Relaxed structures: Ge/Si0.125Ge0.875 on Si0.03Ge0.97(001)

Each layer is strained to the substrate's lattice, and an alloy is one quasirandom cell.

Bulk Si0.125Ge0.875, strained in its (001) plane (28 Ge and 4 Si atoms), relaxed in r2SCAN+rVV10:
32
Lattice="7.9818 0 0 0 7.9818 0 0 0 11.2066" pbc="T T T"
Si 0.027 0.006 0.728
Ge 3.964 0.028 0.701
Ge 0 3.986 0.707
Ge 3.99 3.963 0.677
Si 1.978 0.009 2.08
Ge 6.006 0.01 2.079
Ge 2.004 3.982 2.102
Ge 5.978 3.982 2.102
Ge 2.018 1.964 3.496
Ge 5.963 1.99 3.52
Ge 1.995 6.018 3.466
Ge 5.986 5.992 3.489
Ge 0.004 1.991 4.897
Si 3.986 1.986 4.89
Ge 0.004 5.991 4.897
Ge 3.986 5.995 4.889
Ge 0 0.005 6.311
Ge 3.991 0.028 6.28
Ge 0.004 3.986 6.305
Ge 3.986 3.963 6.274
Ge 2.005 0.009 7.704
Ge 5.977 0.009 7.705
Ge 2.001 3.982 7.711
Ge 5.981 3.982 7.711
Ge 2.02 1.991 9.134
Ge 5.963 1.987 9.141
Ge 1.996 5.991 9.104
Ge 5.987 5.995 9.111
Ge 0.005 1.965 10.535
Si 3.987 1.99 10.513
Ge 0.005 6.018 10.535
Ge 3.987 5.992 10.512

A superlattice of the two layers (89 Ge and 7 Si atoms), relaxed in r2SCAN:
96
Lattice="7.9818 0 0 0 7.9818 0 0 0 33.7769" pbc="T T T"
Ge 3.99 0.029 0.693
Ge 0.007 3.993 0.703
Ge 3.982 3.962 0.667
Ge 0 7.979 0.715
Ge 2 0.004 2.119
Ge 5.981 0.004 2.117
Ge 2.003 3.987 2.112
Ge 5.977 3.987 2.098
Ge 1.996 1.997 3.533
Ge 5.985 2 3.528
Ge 2.003 5.985 3.525
Ge 5.978 5.982 3.52
Ge 3.992 1.997 4.946
Ge 7.98 1.998 4.944
Ge 3.992 5.985 4.946
Ge 7.98 5.984 4.932
Ge 3.992 0 6.359
Ge 0 3.994 6.357
Ge 3.991 3.991 6.361
Ge 7.981 7.98 6.355
Ge 1.995 -0.001 7.774
Ge 5.986 -0.001 7.774
Ge 1.995 3.992 7.773
Ge 5.987 3.992 7.773
Ge 1.996 1.998 9.19
Ge 5.986 1.997 9.189
Ge 1.996 5.985 9.191
Ge 5.986 5.985 9.189
Ge 3.992 1.999 10.608
Ge 7.981 1.997 10.603
Ge 3.992 5.983 10.607
Ge 7.981 5.985 10.603
Ge 0 0 12.012
Ge 3.992 -0.001 12.017
Ge 3.995 3.992 12.034
Ge 7.979 3.992 12.02
Ge 1.988 3.992 13.438
Ge 1.994 7.981 13.426
Ge 5.989 7.981 13.428
Ge 5.996 3.992 13.453
Ge 1.99 1.99 14.843
Ge 1.987 5.993 14.848
Ge 5.995 1.982 14.855
Ge 5.997 6 14.86
Ge 0.008 1.961 16.278
Ge 3.987 1.988 16.25
Ge 0.007 6.021 16.292
Ge 3.986 5.994 16.252
Ge 3.99 3.992 17.65
Si 0.029 0.007 17.688
Ge 3.962 0 17.678
Ge 0.001 3.983 17.662
Si 1.973 0.005 19.047
Ge 6.01 0.005 19.044
Ge 2 3.986 19.065
Ge 5.982 3.986 19.065
Ge 1.988 6.017 20.436
Ge 2.019 1.964 20.458
Ge 5.961 1.99 20.481
Ge 5.992 5.991 20.46
Ge 0.004 1.992 21.861
Si 3.986 1.987 21.854
Ge 0.004 5.99 21.873
Ge 3.985 5.995 21.853
Ge 3.99 0.028 23.246
Ge 3.986 3.963 23.24
Ge 0 0.008 23.281
Ge 0.004 3.983 23.275
Ge 2.005 0.01 24.674
Ge 5.976 0.01 24.674
Ge 2.001 3.981 24.68
Ge 5.98 3.981 24.68
Ge 2.021 1.991 26.106
Ge 5.962 1.986 26.112
Ge 1.997 5.99 26.075
Ge 5.986 5.994 26.081
Ge 0.005 1.964 27.506
Si 3.987 1.99 27.484
Ge 0.005 6.017 27.506
Ge 3.987 5.991 27.483
Si 0.026 0.006 28.905
Ge 3.963 0.028 28.877
Ge 0 3.985 28.887
Ge 3.99 3.962 28.855
Si 1.977 0.009 30.255
Ge 6.006 0.009 30.255
Ge 2.005 3.98 30.281
Ge 5.976 3.98 30.282
Ge 1.997 6.02 31.64
Ge 2.018 1.96 31.675
Ge 5.963 1.987 31.701
Ge 5.983 5.993 31.666
Ge 0.005 1.99 33.081
Si 3.984 1.982 33.07
Ge 0.005 5.992 33.067
Ge 3.984 6 33.069
